Relaxed crystal structures

Sc2SbTe3 (P4mm), relaxed in r2SCAN+rVV10:
{"group": "P4mm", "cell": {"a": 4.123, "c": 9.75}, "sites": [["Sc", "1a", 0, 0, 0], ["Sc", "1b", 0.5, 0.5, 0.285], ["Sb", "1a", 0, 0, 0.6846], ["Te", "1a", 0, 0, 0.3001], ["Te", "1b", 0.5, 0.5, 0.5956], ["Te", "1b", 0.5, 0.5, 0.9854]]}

Sc2SbTe3 (P-3m1), relaxed in r2SCAN+rVV10:
{"group": "P-3m1", "cell": {"a": 4.124, "c": 24.779}, "sites": [["Sb", "2d", "1/3", "2/3", 0.0321], ["Te", "2c", 0, 0, 0.1565], ["Sc", "2d", "2/3", "1/3", 0.2191], ["Te", "2d", "1/3", "2/3", 0.2948], ["Sc", "2c", 0, 0, 0.3715], ["Te", "2d", "2/3", "1/3", 0.4333]]}

Sc2SbTe3 (P3m1), relaxed in r2SCAN+rVV10:
{"group": "P3m1", "cell": {"a": 4.158, "c": 23.734}, "sites": [["Te", "1a", 0, 0, 0], ["Sc", "1b", "1/3", "2/3", 0.0651], ["Sb", "1c", "2/3", "1/3", 0.1419], ["Sc", "1a", 0, 0, 0.2087], ["Te", "1b", "1/3", "2/3", 0.2856], ["Sc", "1c", "2/3", "1/3", 0.366], ["Te", "1a", 0, 0, 0.4293], ["Te", "1b", "1/3", "2/3", 0.5669], ["Sc", "1c", "2/3", "1/3", 0.6312], ["Te", "1a", 0, 0, 0.7086], ["Sb", "1b", "1/3", "2/3", 0.7983], ["Te", "1c", "2/3", "1/3", 0.8702]]}

Sc2SbTe3 (P21/m), relaxed in r2SCAN+rVV10:
{"group": "P2_1/m", "cell": {"a": 7.193, "b": 4.14, "c": 72.935, "beta": 92.68}, "sites": [["Sc", "2e", 0.2553, 0.25, -0.0001], ["Sc", "2e", 0.9299, 0.25, 0.0489], ["Sc", "2e", 0.2966, 0.25, 0.1391], ["Sc", "2e", 0.9708, 0.25, 0.188], ["Sc", "2e", 0.3393, 0.25, 0.278], ["Sc", "2e", 0.0187, 0.25, 0.3256], ["Sc", "2e", 0.6897, 0.25, 0.3723], ["Sc", "2e", 0.889, 0.25, 0.9097], ["Sc", "2e", 0.2141, 0.25, 0.8607], ["Sc", "2e", 0.8475, 0.25, 0.7707], ["Sc", "2e", 0.1724, 0.25, 0.7218], ["Sc", "2e", 0.8065, 0.25, 0.6282], ["Te", "2e", 0.595, 0.25, 0.023], ["Te", "2e", 0.2731, 0.25, 0.0698], ["Te", "2e", 0.9509, 0.25, 0.1159], ["Te", "2e", 0.636, 0.25, 0.1622], ["Te", "2e", 0.3149, 0.25, 0.2089], ["Te", "2e", -0.0067, 0.25, 0.2551], ["Te", "2e", 0.6787, 0.25, 0.3014], ["Te", "2e", 0.3508, 0.25, 0.3477], ["Te", "2e", 0.032, 0.25, 0.3936], ["Te", "2e", 0.9098, 0.25, 0.9766], ["Te", "2e", 0.232, 0.25, 0.9306], ["Te", "2e", 0.5537, 0.25, 0.8837], ["Te", "2e", 0.8685, 0.25, 0.8374], ["Te", "2e", 0.1907, 0.25, 0.7914], ["Te", "2e", 0.5109, 0.25, 0.7447], ["Te", "2e", 0.8253, 0.25, 0.6982], ["Te", "2e", 0.1533, 0.25, 0.6529], ["Te", "2e", 0.4635, 0.25, 0.6062], ["Sb", "2e", 0.386, 0.25, 0.433], ["Sb", "2e", 0.7296, 0.25, 0.4546], ["Sb", "2e", 0.0784, 0.25, 0.4892], ["Sb", "2e", 0.114, 0.25, 0.5671], ["Sb", "2e", 0.771, 0.25, 0.5454], ["Sb", "2e", 0.4218, 0.25, 0.5109]]}

Sc2SbTe3 (P21/m), relaxed in r2SCAN+rVV10:
{"group": "P2_1/m", "cell": {"a": 7.155, "b": 4.131, "c": 24.294, "beta": 95.01}, "sites": [["Sc", "2e", 0.2432, 0.25, -0.0007], ["Sc", "2e", 0.6283, 0.25, 0.143], ["Sc", "2e", 0.0215, 0.25, 0.2837], ["Sc", "2e", 0.4832, 0.25, 0.7184], ["Te", "2e", 0.9379, 0.25, 0.07], ["Te", "2e", 0.3253, 0.25, 0.2088], ["Te", "2e", 0.7071, 0.25, 0.3476], ["Te", "2e", 0.5604, 0.25, 0.9296], ["Te", "2e", 0.1691, 0.25, 0.7929], ["Te", "2e", 0.7958, 0.25, 0.6517], ["Sb", "2e", 0.407, 0.25, 0.4675], ["Sb", "2e", 0.093, 0.25, 0.5326]]}

Sc2SbTe3 (Cm), relaxed in r2SCAN+rVV10:
{"group": "Cm", "cell": {"a": 7.154, "b": 12.39, "c": 48.373, "beta": 89.95}, "sites": [["Te", "2a", 0, 0, 0], ["Te", "4b", -0.0001, 0.3333, -0.0004], ["Sc", "2a", 0.3352, 0, 0.0321], ["Sc", "4b", 0.332, 0.3323, 0.0321], ["Te", "2a", 0.667, 0, 0.07], ["Te", "4b", 0.6658, 0.3337, 0.07], ["Sc", "4b", -0.0006, 0.3332, 0.1045], ["Te", "2a", 0.3275, 0, 0.1388], ["Te", "4b", 0.3346, 0.3357, 0.139], ["Sc", "2a", 0.6617, 0, 0.1753], ["Sc", "4b", 0.6668, 0.3324, 0.1753], ["Te", "2a", -0.0018, 0, 0.2092], ["Te", "4b", -0.0015, 0.3332, 0.2094], ["Sc", "2a", 0.3295, 0, 0.2451], ["Te", "2a", 0.6637, 0, 0.2778], ["Te", "4b", 0.6637, 0.3335, 0.2782], ["Sc", "2a", -0.0023, 0, 0.3134], ["Sc", "4b", -0.0035, 0.3354, 0.3134], ["Te", "2a", 0.3312, 0, 0.3485], ["Te", "4b", 0.3296, 0.3339, 0.3478], ["Sc", "2a", 0.6648, 0, 0.3837], ["Te", "2a", -0.0017, 0, 0.4168], ["Te", "4b", -0.0007, 0.3336, 0.4173], ["Sc", "2a", 0.333, 0, 0.4525], ["Sc", "4b", 0.3316, 0.3354, 0.4525], ["Te", "2a", 0.6665, 0, 0.4876], ["Te", "4b", 0.6649, 0.334, 0.4869], ["Sc", "2a", -0.0002, 0, 0.5228], ["Te", "2a", 0.3334, 0, 0.5559], ["Te", "4b", 0.3344, 0.3335, 0.5564], ["Sc", "2a", 0.6681, 0, 0.5916], ["Sc", "4b", 0.6667, 0.3354, 0.5916], ["Te", "2a", 0.0014, 0, 0.6266], ["Te", "4b", 0.0001, 0.334, 0.6259], ["Sc", "2a", 0.3347, 0, 0.662], ["Te", "2a", 0.6682, 0, 0.695], ["Te", "4b", 0.6685, 0.3333, 0.695], ["Sc", "2a", 0.0035, 0, 0.7304], ["Sc", "4b", 0.0005, 0.3344, 0.7304], ["Te", "2a", 0.3346, 0, 0.765], ["Te", "4b", 0.3347, 0.3333, 0.7643], ["Sb", "2a", 0.6676, 0, 0.8188], ["Sb", "4b", 0.6676, 0.3334, 0.8188], ["Sb", "2a", 0.0009, 0, 0.8517], ["Sb", "4b", 0.0007, 0.3334, 0.8517], ["Sb", "2a", 0.3339, 0, 0.9046], ["Sb", "4b", 0.3337, 0.3333, 0.9046], ["Sb", "2a", 0.6671, 0, 0.9375], ["Sb", "4b", 0.6669, 0.3335, 0.9375]]}

Sc2SbTe3 (Cm), relaxed in r2SCAN+rVV10:
{"group": "Cm", "cell": {"a": 7.177, "b": 12.427, "c": 48.425, "beta": 92.95}, "sites": [["Te", "2a", 0, 0, 0], ["Te", "4b", 0.0058, 0.3316, 0.0004], ["Sc", "2a", 0.6811, 0, 0.036], ["Sc", "4b", 0.6839, 0.3354, 0.036], ["Te", "2a", 0.3605, 0, 0.0708], ["Te", "4b", 0.3619, 0.3339, 0.0699], ["Sc", "2a", 0.0382, 0, 0.1061], ["Te", "2a", 0.7161, 0, 0.1388], ["Te", "4b", 0.7152, 0.3336, 0.1393], ["Sc", "2a", 0.3935, 0, 0.1744], ["Sc", "4b", 0.3948, 0.3354, 0.1744], ["Te", "2a", 0.0717, 0, 0.2094], ["Te", "4b", 0.0735, 0.3341, 0.2087], ["Sc", "2a", 0.7504, 0, 0.2443], ["Te", "2a", 0.4287, 0, 0.2776], ["Te", "4b", 0.4272, 0.3338, 0.2781], ["Sc", "2a", 0.1059, 0, 0.3131], ["Sc", "4b", 0.1068, 0.3354, 0.3131], ["Te", "2a", 0.7837, 0, 0.3482], ["Te", "4b", 0.7857, 0.3341, 0.3475], ["Sc", "2a", 0.4627, 0, 0.3831], ["Te", "2a", 0.1411, 0, 0.4165], ["Te", "4b", 0.1394, 0.3339, 0.417], ["Sc", "2a", 0.8182, 0, 0.4519], ["Sc", "4b", 0.8191, 0.3354, 0.4519], ["Te", "2a", 0.496, 0, 0.4871], ["Te", "4b", 0.498, 0.3341, 0.4864], ["Sc", "2a", 0.175, 0, 0.5219], ["Te", "2a", 0.8534, 0, 0.5553], ["Te", "4b", 0.8517, 0.3339, 0.5558], ["Sc", "2a", 0.5305, 0, 0.5908], ["Sc", "4b", 0.5315, 0.3354, 0.5908], ["Te", "2a", 0.2085, 0, 0.6259], ["Te", "4b", 0.2103, 0.3342, 0.6252], ["Sc", "2a", 0.8876, 0, 0.6608], ["Te", "2a", 0.5666, 0, 0.6944], ["Te", "4b", 0.5651, 0.3338, 0.6944], ["Sc", "2a", 0.2428, 0, 0.7294], ["Sc", "4b", 0.2453, 0.3343, 0.7294], ["Te", "2a", 0.9229, 0, 0.7644], ["Te", "4b", 0.9231, 0.3332, 0.7637], ["Sb", "2a", 0.6095, 0, 0.8159], ["Sb", "4b", 0.6068, 0.3325, 0.8159], ["Sb", "2a", 0.286, 0, 0.8495], ["Sb", "4b", 0.2859, 0.3334, 0.8489], ["Sb", "2a", 0.9765, 0, 0.8975], ["Sb", "4b", 0.9658, 0.3369, 0.8975], ["Sb", "2a", 0.6473, 0, 0.931], ["Sb", "4b", 0.6478, 0.3335, 0.9309], ["Sc", "2a", 0.3273, 0, 0.9702]]}

Sc2SbTe3 (C2/m), relaxed in r2SCAN+rVV10:
{"group": "C2/m", "cell": {"a": 7.173, "b": 12.409, "c": 48.119, "beta": 90.03}, "sites": [["Sc", "4g", 0, 0.3333, 0], ["Te", "4i", 0.6716, 0, 0.0347], ["Te", "8j", 0.665, 0.3352, 0.0348], ["Sc", "4i", 0.0007, 0, 0.0718], ["Sc", "8j", -0.0003, 0.3334, 0.0714], ["Te", "4i", 0.3334, 0, 0.1054], ["Te", "8j", 0.3335, 0.3343, 0.1053], ["Sc", "4i", 0.6655, 0, 0.1424], ["Te", "4i", -0.0029, 0, 0.1748], ["Te", "8j", 0.0039, 0.3312, 0.1744], ["Sc", "4i", 0.3372, 0, 0.2088], ["Sc", "8j", 0.3329, 0.3347, 0.211], ["Te", "4i", 0.6656, 0, 0.2454], ["Te", "8j", 0.6693, 0.3347, 0.2446], ["Sc", "4i", 0.3337, 0, 0.2819], ["Te", "4i", 0.0032, 0, 0.315], ["Te", "8j", -0.0016, 0.3347, 0.3151], ["Sc", "4i", 0.3334, 0, 0.3529], ["Sc", "8j", 0.3333, 0.3334, 0.3502], ["Te", "4i", 0.6723, 0, 0.385], ["Te", "8j", 0.6638, 0.3305, 0.3849], ["Sb", "4i", -0.0002, 0, 0.4404], ["Sb", "8j", 0.0001, 0.3332, 0.4404], ["Sb", "4i", 0.3334, 0, 0.4734], ["Sb", "8j", 0.3333, 0.3334, 0.4734]]}

Sc2SbTe3 (P21/m), relaxed in r2SCAN+rVV10:
{"group": "P2_1/m", "cell": {"a": 7.207, "b": 4.127, "c": 48.602, "beta": 90.37}, "sites": [["Sc", "2e", 0.0577, 0.25, 0.2094], ["Sc", "2e", 0.0796, 0.25, 0.1341], ["Sc", "2e", 0.0899, 0.25, 0.3478], ["Sc", "2e", 0.4053, 0.25, 0.7946], ["Sc", "2e", 0.4295, 0.25, 0.7216], ["Sc", "2e", 0.4292, 0.25, 0.6496], ["Sc", "2e", 0.7334, 0.25, 0.0022], ["Sc", "2e", 0.7514, 0.25, 0.9266], ["Sb", "2e", 0.0822, 0.25, 0.4741], ["Sb", "2e", 0.4175, 0.25, 0.5264], ["Sb", "2e", 0.7502, 0.25, 0.4411], ["Sb", "2e", 0.7531, 0.25, 0.5586], ["Te", "2e", 0.0841, 0.25, 0.6203], ["Te", "2e", 0.0872, 0.25, 0.0334], ["Te", "2e", 0.0893, 0.25, 0.897], ["Te", "2e", 0.0932, 0.25, 0.7559], ["Te", "2e", 0.4113, 0.25, 0.3828], ["Te", "2e", 0.4125, 0.25, 0.2411], ["Te", "2e", 0.4172, 0.25, 0.1047], ["Te", "2e", 0.4211, 0.25, 0.9638], ["Te", "2e", 0.7445, 0.25, 0.312], ["Te", "2e", 0.7472, 0.25, 0.1713], ["Te", "2e", 0.7514, 0.25, 0.6885], ["Te", "2e", 0.7601, 0.25, 0.8256]]}

Sc2Te3 (P21/m), relaxed in r2SCAN+rVV10:
{"group": "P2_1/m", "cell": {"a": 7.201, "b": 4.113, "c": 10.367, "beta": 102.78}, "sites": [["Sc", "2e", 0.2701, 0.25, 0.0103], ["Sc", "2e", 0.1324, 0.25, 0.6464], ["Te", "2e", 0.9657, 0.25, 0.1608], ["Te", "2e", 0.7479, 0.25, 0.5043], ["Te", "2e", 0.5217, 0.25, 0.8255]]}
